Relaxed crystal structures

CsB3O5 (P212121), relaxed in r2SCAN+rVV10:
{"group": "P2_12_12_1", "cell": {"a": 6.555, "b": 8.541, "c": 8.381}, "sites": [["Cs", "4a", 0.04, 0.2451, 0.1304], ["B", "4a", 0.0247, 0.9244, 0.813], ["B", "4a", 0.0831, 0.1491, 0.6511], ["B", "4a", 0.2268, 0.6312, 0.0282], ["O", "4a", 0.0232, 0.7742, 0.7599], ["O", "4a", 0.0661, 0.5674, 0.9512], ["O", "4a", 0.1285, 0.4753, 0.5836], ["O", "4a", 0.1651, 0.0311, 0.7601], ["O", "4a", 0.2534, 0.2133, 0.5578]]}

RbB3O5 (P212121), relaxed in r2SCAN+rVV10:
{"group": "P2_12_12_1", "cell": {"a": 5.242, "b": 8.133, "c": 10.108}, "sites": [["Rb", "4a", 1.0048, 0.2026, 0.1272], ["B", "4a", 0.0411, 0.9404, 0.8153], ["B", "4a", 0.1083, 0.1533, 0.6495], ["B", "4a", 0.1875, 0.6115, 0.0391], ["O", "4a", 0.0598, 0.7777, 0.7911], ["O", "4a", 0.039, 0.5476, 0.9419], ["O", "4a", 0.1477, 0.5008, 0.6008], ["O", "4a", 0.2069, 0.0467, 0.7551], ["O", "4a", 0.3241, 0.2302, 0.5814]]}

RbB3O5 (P212121), no spin, relaxed in r2SCAN+rVV10:
{"group": "P2_12_12_1", "cell": {"a": 5.247, "b": 8.136, "c": 10.097}, "sites": [["Rb", "4a", 0.0048, 0.203, 0.1271], ["B", "4a", 0.041, 0.9402, 0.8152], ["B", "4a", 0.1083, 0.1532, 0.6496], ["B", "4a", 0.1878, 0.6116, 0.039], ["O", "4a", 0.0594, 0.7776, 0.7908], ["O", "4a", 0.0393, 0.5476, 0.9419], ["O", "4a", 0.1475, 0.5006, 0.6008], ["O", "4a", 0.2071, 0.0465, 0.7551], ["O", "4a", 0.3237, 0.2301, 0.5812]]}

KB3O5 (P-421m), relaxed in r2SCAN+rVV10:
{"group": "P-42_1m", "cell": {"a": 5.128, "c": 7.4}, "sites": [["K", "2b", 0, 0, 0.5], ["B", "2c", 0, 0.5, 0.8666], ["B", "4e", 0.1657, 0.6657, 0.1543], ["O", "4e", 0.1655, 0.6655, 0.9735], ["O", "2c", 0, 0.5, 0.2562], ["O", "4e", 0.3297, 0.8297, 0.25]]}

KB3O5 (P1), no spin, relaxed in r2SCAN+rVV10:
{"group": "P1", "cell": {"a": 4.776, "b": 5.448, "c": 7.553, "alpha": 84.3, "beta": 77.67, "gamma": 90.03}, "sites": [["K", "1a", 0.02, 0.01, 0.5], ["K", "1a", 0.5339, 0.4637, 0.481], ["B", "1a", -0.1605, 0.5011, 0.8374], ["B", "1a", 0.2324, 0.6433, 0.1476], ["B", "1a", 0.9202, 0.3033, 0.1257], ["B", "1a", 0.5871, 0.9607, 0.147], ["B", "1a", 0.1936, 0.1848, 0.8379], ["B", "1a", 0.5077, 0.8402, 0.8584], ["O", "1a", 0.2727, 0.6889, 0.9659], ["O", "1a", 0.7593, 0.4569, 1.0194], ["O", "1a", 1.045, 0.4605, 0.2457], ["O", "1a", 0.3746, 0.79, 0.2468], ["O", "1a", 0.7139, 0.1131, 0.2443], ["O", "1a", 0.1534, 0.1801, 0.0192], ["O", "1a", 0.6703, 0.9632, -0.0345], ["O", "1a", 0.3875, 0.0342, 0.7391], ["O", "1a", 0.0485, 0.3553, 0.737], ["O", "1a", 0.7097, 0.6791, 0.7415]]}

NaB3O5 (C2221), relaxed in r2SCAN+rVV10:
{"group": "C222_1", "cell": {"a": 4.693, "b": 13.432, "c": 5.444}, "sites": [["Na", "4a", 0.7719, 0, 0], ["B", "4b", 0, 0.1784, 0.25], ["B", "8c", 0.1807, 0.3361, 0.4079], ["O", "8c", 0.2042, 0.2371, 0.3836], ["O", "4b", 0, 0.3914, 0.25], ["O", "8c", 0.3417, 0.3881, 0.5757]]}

NaB3O5 (P21), no spin, relaxed in r2SCAN+rVV10:
{"group": "P2_1", "cell": {"a": 4.577, "b": 5.538, "c": 6.892, "beta": 103.34}, "sites": [["Na", "2a", 0.2311, 0, 0.4743], ["B", "2a", 0.1339, 0.5119, 0.1734], ["B", "2a", 0.2002, 0.6701, 0.8558], ["B", "2a", 0.4998, 0.8229, 0.1691], ["O", "2a", 0.0086, 0.3431, 0.2771], ["O", "2a", 0.0302, 0.5436, 0.9762], ["O", "2a", 0.3074, 0.4912, 0.725], ["O", "2a", 0.3578, 0.6674, 0.2823], ["O", "2a", 0.4538, 0.7991, 0.9708]]}

NaB3O5 (P21), relaxed in r2SCAN+rVV10:
{"group": "P2_1", "cell": {"a": 4.573, "b": 5.541, "c": 6.892, "beta": 103.28}, "sites": [["Na", "2a", 0.2321, 0, 0.4739], ["B", "2a", 0.1337, 0.5113, 0.1734], ["B", "2a", 0.2002, 0.6694, 0.8558], ["B", "2a", 0.4998, 0.8222, 0.169], ["O", "2a", 0.0085, 0.3423, 0.2771], ["O", "2a", 0.03, 0.5432, 0.9763], ["O", "2a", 0.3076, 0.4906, 0.725], ["O", "2a", 0.3577, 0.6667, 0.2822], ["O", "2a", 0.4539, 0.7983, 0.9707]]}

NaB3O5 (P21), relaxed in r2SCAN:
{"group": "P2_1", "cell": {"a": 4.65, "b": 5.5, "c": 6.987, "beta": 104.54}, "sites": [["Na", "2a", 0.2249, 0, 0.4778], ["B", "2a", 0.1386, 0.5208, 0.1728], ["B", "2a", 0.1962, 0.6785, 0.8577], ["B", "2a", 0.5022, 0.8324, 0.1689], ["O", "2a", 0.0154, 0.3519, 0.275], ["O", "2a", 0.0339, 0.5503, 0.977], ["O", "2a", 0.2995, 0.4996, 0.7274], ["O", "2a", 0.3638, 0.6769, 0.281], ["O", "2a", 0.4479, 0.8095, 0.972]]}

LiB3O5 (P21), relaxed in r2SCAN+rVV10:
{"group": "P2_1", "cell": {"a": 4.623, "b": 5.445, "c": 6.896, "beta": 108.53}, "sites": [["Li", "2a", 0.3387, 0.19, 0.4981], ["B", "2a", 0.3661, 0.4416, 0.8246], ["B", "2a", 0.0101, 0.6363, 0.1856], ["B", "2a", 0.3102, 0.2945, 0.1424], ["O", "2a", -0.04, 0.6766, 0.9857], ["O", "2a", 0.4742, 0.4228, 1.0291], ["O", "2a", 0.228, 0.4669, 0.2878], ["O", "2a", 0.8625, 0.7817, 0.2952], ["O", "2a", 0.511, 0.1052, 0.2789]]}

NaB3O5 (Pccn), no spin, relaxed in r2SCAN+rVV10:
{"group": "Pccn", "cell": {"a": 4.614, "b": 5.505, "c": 13.485}, "sites": [["Na", "4a", 0, 0, 0], ["B", "4c", 0.25, 0.25, 0.1778], ["B", "8e", 0.0671, 0.0931, 0.3347], ["O", "4c", 0.25, 0.25, 0.3893], ["O", "8e", 0.0398, 0.1196, 0.2362], ["O", "8e", 0.0917, 0.0742, 0.6123]]}

Co3O2(BO3) (Pbam), relaxed in r2SCAN+rVV10:
{"group": "Pbam", "cell": {"a": 9.263, "b": 11.878, "c": 2.94}, "sites": [["Co", "2a", 0, 0, 0], ["Co", "2d", 0, 0.5, 0.5], ["Co", "4g", -0.0012, 0.2759, 0], ["Co", "4h", 0.2435, 0.1116, 0.5], ["B", "4h", 0.2655, 0.3601, 0.5], ["O", "4h", 0.8421, 0.0396, 0.5], ["O", "4g", 0.3769, 0.0806, 0], ["O", "4h", 0.6187, 0.1419, 0.5], ["O", "4g", 0.1159, 0.1419, 0], ["O", "4h", 0.8401, 0.24, 0.5]]}

NaB3O5 (C2221), no spin, relaxed in r2SCAN+rVV10:
{"group": "C222_1", "cell": {"a": 5.483, "b": 13.302, "c": 4.642}, "sites": [["Na", "4a", 0.2102, 0, 0], ["B", "4b", 0, 0.8213, 0.25], ["B", "8c", 0.1561, 0.3377, 0.9327], ["O", "4b", 0, 0.6063, 0.25], ["O", "8c", 0.1307, 0.2377, 0.9578], ["O", "8c", 0.173, 0.1108, 0.5917]]}
